Relaxed structures: CdAl4P4Se

In CdAl4P4Se, one Se atom in 4 was replaced by S, As or Sb. All runs used one cell of 40 atoms, in which the atoms and the lattice relaxed.

CdAl4P4Se (R3m), relaxed in r2SCAN+rVV10:
{"group": "R3m", "cell": {"a": 3.914, "c": 49.035}, "sites": [["Al", "3a", 0, 0, 0.2035], ["Al", "3a", 0, 0, 0.4091], ["Al", "3a", 0, 0, 0.6009], ["Al", "3a", 0, 0, 0.8062], ["Cd", "3a", 0, 0, 0], ["P", "3a", 0, 0, 0.155], ["P", "3a", 0, 0, 0.5523], ["P", "3a", 0, 0, 0.7577], ["P", "3a", 0, 0, 0.9494], ["Se", "3a", 0, 0, 0.3604]]}

CdAl4P4Se (R3m), relaxed in B3LYP:
{"group": "R3m", "cell": {"a": 3.957, "c": 49.606}, "sites": [["Al", "3a", 0, 0, 0.1938], ["Al", "3a", 0, 0, 0.3994], ["Al", "3a", 0, 0, 0.5907], ["Al", "3a", 0, 0, 0.7966], ["Cd", "3a", 0, 0, 0.9999], ["P", "3a", 0, 0, 0.0509], ["P", "3a", 0, 0, 0.2422], ["P", "3a", 0, 0, 0.4478], ["P", "3a", 0, 0, 0.845], ["Se", "3a", 0, 0, 0.6394]]}

S substituting for Se in CdAl4P4Se (R3m), 1 in 4, relaxed in r2SCAN:
{"group": "R3m", "cell": {"a": 7.837, "c": 48.962}, "sites": [["Al", "3a", 0, 0, 0.1938], ["Al", "3a", 0, 0, 0.3983], ["Al", "3a", 0, 0, 0.5927], ["Al", "3a", 0, 0, 0.7968], ["Al", "9b", 0.0005, 0.5002, 0.591], ["Al", "9b", 0.0008, 0.5004, 0.3991], ["Al", "9b", 0.0011, 0.5005, 0.1941], ["Al", "9b", 0.1669, 0.3339, 0.1297], ["Cd", "3a", 0, 0, 0.0002], ["Cd", "9b", 0.1716, 0.3433, 0.3325], ["P", "3a", 0, 0, 0.0509], ["P", "3a", 0, 0, 0.2424], ["P", "3a", 0, 0, 0.4472], ["P", "3a", 0, 0, 0.8455], ["P", "9b", 0.0006, 0.5003, 0.4477], ["P", "9b", 0.002, 0.501, 0.2428], ["P", "9b", 0.1669, 0.3337, 0.1783], ["P", "9b", 0.1673, 0.3347, 0.3834], ["S", "3a", 0, 0, 0.6392], ["Se", "9b", 0.167, 0.3339, 0.9731]]}

S substituting for Se in CdAl4P4Se (R3m), 1 in 4, relaxed in PBEsol:
{"group": "R3m", "cell": {"a": 7.823, "c": 48.738}, "sites": [["Al", "3a", 0, 0, 0.102], ["Al", "3a", 0, 0, 0.3062], ["Al", "3a", 0, 0, 0.7032], ["Al", "3a", 0, 0, 0.9071], ["Al", "9b", 0.0006, 0.5003, 0.7038], ["Al", "9b", 0.1669, 0.3338, 0.2422], ["Al", "9b", 0.1671, 0.3342, 0.4345], ["Al", "9b", 0.1673, 0.3346, 0.6392], ["Cd", "3a", 0, 0, 0.4999], ["Cd", "9b", 0.0101, 0.5051, 0.501], ["P", "3a", 0, 0, 0.053], ["P", "3a", 0, 0, 0.2574], ["P", "3a", 0, 0, 0.4493], ["P", "3a", 0, 0, 0.6544], ["P", "9b", 0.0004, 0.5002, 0.655], ["P", "9b", 0.0014, 0.5007, 0.4502], ["P", "9b", 0.167, 0.334, 0.3857], ["P", "9b", 0.1678, 0.3356, 0.5903], ["S", "3a", 0, 0, 0.8603], ["Se", "9b", 0.0007, 0.5003, 0.8598]]}

S substituting for Se in CdAl4P4Se (R3m), 1 in 4, relaxed in r2SCAN+rVV10:
{"group": "R3m", "cell": {"a": 7.818, "c": 48.858}, "sites": [["Al", "3a", 0, 0, 0.0927], ["Al", "3a", 0, 0, 0.2968], ["Al", "3a", 0, 0, 0.6938], ["Al", "3a", 0, 0, 0.8983], ["Al", "9b", 0.0005, 0.5002, 0.091], ["Al", "9b", 0.0008, 0.5004, 0.899], ["Al", "9b", 0.0011, 0.5006, 0.6941], ["Al", "9b", 0.167, 0.3339, 0.6297], ["Cd", "3a", 0, 0, 0.5002], ["Cd", "9b", 0.1717, 0.3434, 0.8325], ["P", "3a", 0, 0, 0.3455], ["P", "3a", 0, 0, 0.5509], ["P", "3a", 0, 0, 0.7424], ["P", "3a", 0, 0, 0.9471], ["P", "9b", 0.0006, 0.5003, 0.9477], ["P", "9b", 0.002, 0.501, 0.7429], ["P", "9b", 0.1669, 0.3337, 0.6783], ["P", "9b", 0.1673, 0.3347, 0.8834], ["S", "3a", 0, 0, 0.1392], ["Se", "9b", 0.167, 0.3339, 0.4732]]}

S substituting for Se in CdAl4P4Se (R3m), 1 in 4, relaxed in HSE06:
{"group": "R3m", "cell": {"a": 7.836, "c": 48.947}, "sites": [["Al", "3a", 0, 0, 0.1016], ["Al", "3a", 0, 0, 0.3062], ["Al", "3a", 0, 0, 0.7032], ["Al", "3a", 0, 0, 0.9073], ["Al", "9b", 0.0006, 0.5003, 0.7036], ["Al", "9b", 0.1669, 0.3339, 0.2424], ["Al", "9b", 0.1671, 0.3342, 0.4342], ["Al", "9b", 0.1672, 0.3345, 0.6392], ["Cd", "3a", 0, 0, 0.4999], ["Cd", "9b", 0.0094, 0.5047, 0.501], ["P", "3a", 0, 0, 0.0528], ["P", "3a", 0, 0, 0.2576], ["P", "3a", 0, 0, 0.4491], ["P", "3a", 0, 0, 0.6544], ["P", "9b", 0.0004, 0.5002, 0.655], ["P", "9b", 0.0013, 0.5007, 0.4499], ["P", "9b", 0.167, 0.3339, 0.3855], ["P", "9b", 0.1677, 0.3355, 0.5905], ["S", "3a", 0, 0, 0.8607], ["Se", "9b", 0.0004, 0.5002, 0.8602]]}

S substituting for Se in CdAl4P4Se (R3m), 1 in 4, relaxed in B3LYP:
{"group": "R3m", "cell": {"a": 7.905, "c": 49.421}, "sites": [["Al", "3a", 0, 0, 0.2031], ["Al", "3a", 0, 0, 0.4074], ["Al", "3a", 0, 0, 0.6014], ["Al", "3a", 0, 0, 0.8062], ["Al", "9b", 0.0005, 0.5002, 0.2035], ["Al", "9b", 0.1669, 0.3339, 0.7425], ["Al", "9b", 0.1671, 0.3342, 0.9341], ["Al", "9b", 0.1672, 0.3344, 0.1392], ["Cd", "3a", 0, 0, 0.9998], ["Cd", "9b", 0.0088, 0.5044, 0.0009], ["P", "3a", 0, 0, 0.1545], ["P", "3a", 0, 0, 0.5527], ["P", "3a", 0, 0, 0.7577], ["P", "3a", 0, 0, 0.9489], ["P", "9b", 0.0003, 0.5002, 0.155], ["P", "9b", 0.0013, 0.5006, 0.9497], ["P", "9b", 0.1669, 0.3339, 0.8855], ["P", "9b", 0.1676, 0.3352, 0.0906], ["S", "3a", 0, 0, 0.361], ["Se", "9b", 0.0001, 0.5001, 0.3604]]}

As substituting for Se in CdAl4P4Se (R3m), 1 in 4, spin-polarized, relaxed in r2SCAN:
{"group": "R3m", "cell": {"a": 7.825, "c": 49.35}, "sites": [["Al", "3a", 0, 0, 0.1004], ["Al", "3a", 0, 0, 0.3062], ["Al", "3a", 0, 0, 0.7037], ["Al", "3a", 0, 0, 0.9095], ["Al", "9b", 0.0004, 0.5002, 0.1006], ["Al", "9b", 0.0009, 0.5005, 0.3064], ["Al", "9b", 0.1668, 0.3335, 0.0367], ["Al", "9b", 0.1668, 0.3337, 0.2426], ["As", "3a", 0, 0, 0.8607], ["Cd", "3a", 0, 0, 0.5002], ["Cd", "9b", 0.0092, 0.5046, 0.4995], ["P", "3a", 0, 0, 0.0521], ["P", "3a", 0, 0, 0.2578], ["P", "3a", 0, 0, 0.4496], ["P", "3a", 0, 0, 0.6555], ["P", "9b", 0.0006, 0.5003, 0.0523], ["P", "9b", 0.001, 0.5005, 0.2581], ["P", "9b", 0.1668, 0.3335, 0.9884], ["P", "9b", 0.1671, 0.3341, 0.7823], ["Se", "9b", 0.0027, 0.5014, 0.8604]]}

As substituting for Se in CdAl4P4Se (R3m), 1 in 4, spin-polarized, relaxed in PBEsol:
{"group": "R3m", "cell": {"a": 7.809, "c": 49.146}, "sites": [["Al", "3a", 0, 0, 0.1939], ["Al", "3a", 0, 0, 0.3994], ["Al", "3a", 0, 0, 0.5906], ["Al", "3a", 0, 0, 0.7961], ["Al", "9b", 0.0003, 0.5001, 0.7966], ["Al", "9b", 0.0004, 0.5002, 0.591], ["Al", "9b", 0.167, 0.334, 0.7324], ["Al", "9b", 0.1672, 0.3345, 0.5269], ["As", "3a", 0, 0, 0.6396], ["Cd", "3a", 0, 0, 0.9995], ["Cd", "9b", 0.1718, 0.3436, 0.3338], ["P", "3a", 0, 0, 0.05], ["P", "3a", 0, 0, 0.2424], ["P", "3a", 0, 0, 0.4479], ["P", "3a", 0, 0, 0.8444], ["P", "9b", 0.0002, 0.5001, 0.845], ["P", "9b", 0.0008, 0.5004, 0.0507], ["P", "9b", 0.167, 0.3341, 0.7809], ["P", "9b", 0.1672, 0.3345, 0.5754], ["Se", "9b", 0.1685, 0.3369, 0.9734]]}

As substituting for Se in CdAl4P4Se (R3m), 1 in 4, spin-polarized, relaxed in r2SCAN+rVV10:
{"group": "R3m", "cell": {"a": 7.806, "c": 49.25}, "sites": [["Al", "3a", 0, 0, 0.1004], ["Al", "3a", 0, 0, 0.3062], ["Al", "3a", 0, 0, 0.7037], ["Al", "3a", 0, 0, 0.9095], ["Al", "9b", 0.0004, 0.5002, 0.1007], ["Al", "9b", 0.001, 0.5005, 0.3064], ["Al", "9b", 0.1668, 0.3335, 0.0367], ["Al", "9b", 0.1668, 0.3337, 0.2425], ["As", "3a", 0, 0, 0.8607], ["Cd", "3a", 0, 0, 0.5002], ["Cd", "9b", 0.0093, 0.5047, 0.4994], ["P", "3a", 0, 0, 0.0521], ["P", "3a", 0, 0, 0.2577], ["P", "3a", 0, 0, 0.4496], ["P", "3a", 0, 0, 0.6555], ["P", "9b", 0.0006, 0.5003, 0.0524], ["P", "9b", 0.0011, 0.5005, 0.2581], ["P", "9b", 0.1668, 0.3335, 0.9884], ["P", "9b", 0.1671, 0.3341, 0.7824], ["Se", "9b", 0.0029, 0.5014, 0.8603]]}

Sb substituting for Se in CdAl4P4Se (R3m), 1 in 4, spin-polarized, relaxed in r2SCAN:
{"group": "R3m", "cell": {"a": 7.839, "c": 49.676}, "sites": [["Al", "3a", 0, 0, 0.1938], ["Al", "3a", 0, 0, 0.4011], ["Al", "3a", 0, 0, 0.5877], ["Al", "3a", 0, 0, 0.7958], ["Al", "9b", 0.0011, 0.5006, 0.7969], ["Al", "9b", 0.1667, 0.3335, 0.9238], ["Al", "9b", 0.1676, 0.3353, 0.7329], ["Al", "9b", 0.168, 0.3359, 0.5264], ["Cd", "3a", 0, 0, 0.9995], ["Cd", "9b", 0.0082, 0.5041, 0.0021], ["P", "3a", 0, 0, 0.0501], ["P", "3a", 0, 0, 0.242], ["P", "3a", 0, 0, 0.4489], ["P", "3a", 0, 0, 0.8436], ["P", "9b", 0.0008, 0.5004, 0.8449], ["P", "9b", 0.003, 0.5015, 0.0521], ["P", "9b", 0.1674, 0.3348, 0.781], ["P", "9b", 0.1686, 0.3372, 0.5743], ["Sb", "3a", 0, 0, 0.6398], ["Se", "9b", 0.1676, 0.3352, 0.9725]]}

Sb substituting for Se in CdAl4P4Se (R3m), 1 in 4, spin-polarized, relaxed in PBEsol:
{"group": "R3m", "cell": {"a": 7.821, "c": 49.473}, "sites": [["Al", "3a", 0, 0, 0.2045], ["Al", "3a", 0, 0, 0.4123], ["Al", "3a", 0, 0, 0.599], ["Al", "3a", 0, 0, 0.8061], ["Al", "9b", 0.0001, 0.5001, 0.4093], ["Al", "9b", 0.0023, 0.5012, 0.6007], ["Al", "9b", 0.0031, 0.5015, 0.807], ["Al", "9b", 0.1673, 0.3346, 0.5365], ["Cd", "3a", 0, 0, 0.0007], ["Cd", "9b", 0.1703, 0.3407, 0.3313], ["P", "3a", 0, 0, 0.1565], ["P", "3a", 0, 0, 0.5511], ["P", "3a", 0, 0, 0.7578], ["P", "3a", 0, 0, 0.9503], ["P", "9b", 0.0018, 0.5009, 0.5525], ["P", "9b", 0.0043, 0.5022, 0.7589], ["P", "9b", 0.1671, 0.3342, 0.4884], ["P", "9b", 0.1682, 0.3364, 0.2815], ["Sb", "3a", 0, 0, 0.3601], ["Se", "9b", 0.0024, 0.5012, 0.3603]]}

Sb substituting for Se in CdAl4P4Se (R3m), 1 in 4, spin-polarized, relaxed in r2SCAN+rVV10:
{"group": "R3m", "cell": {"a": 7.819, "c": 49.568}, "sites": [["Al", "3a", 0, 0, 0.2043], ["Al", "3a", 0, 0, 0.4122], ["Al", "3a", 0, 0, 0.5989], ["Al", "3a", 0, 0, 0.8061], ["Al", "9b", 0.0001, 0.5, 0.4095], ["Al", "9b", 0.002, 0.501, 0.6005], ["Al", "9b", 0.0027, 0.5013, 0.807], ["Al", "9b", 0.1673, 0.3346, 0.5365], ["Cd", "3a", 0, 0, 0.0005], ["Cd", "9b", 0.1709, 0.3419, 0.3313], ["P", "3a", 0, 0, 0.1564], ["P", "3a", 0, 0, 0.5511], ["P", "3a", 0, 0, 0.7579], ["P", "3a", 0, 0, 0.95], ["P", "9b", 0.0016, 0.5008, 0.5524], ["P", "9b", 0.0039, 0.502, 0.759], ["P", "9b", 0.1671, 0.3342, 0.4884], ["P", "9b", 0.1682, 0.3364, 0.2813], ["Sb", "3a", 0, 0, 0.3602], ["Se", "9b", 0.0019, 0.501, 0.3608]]}
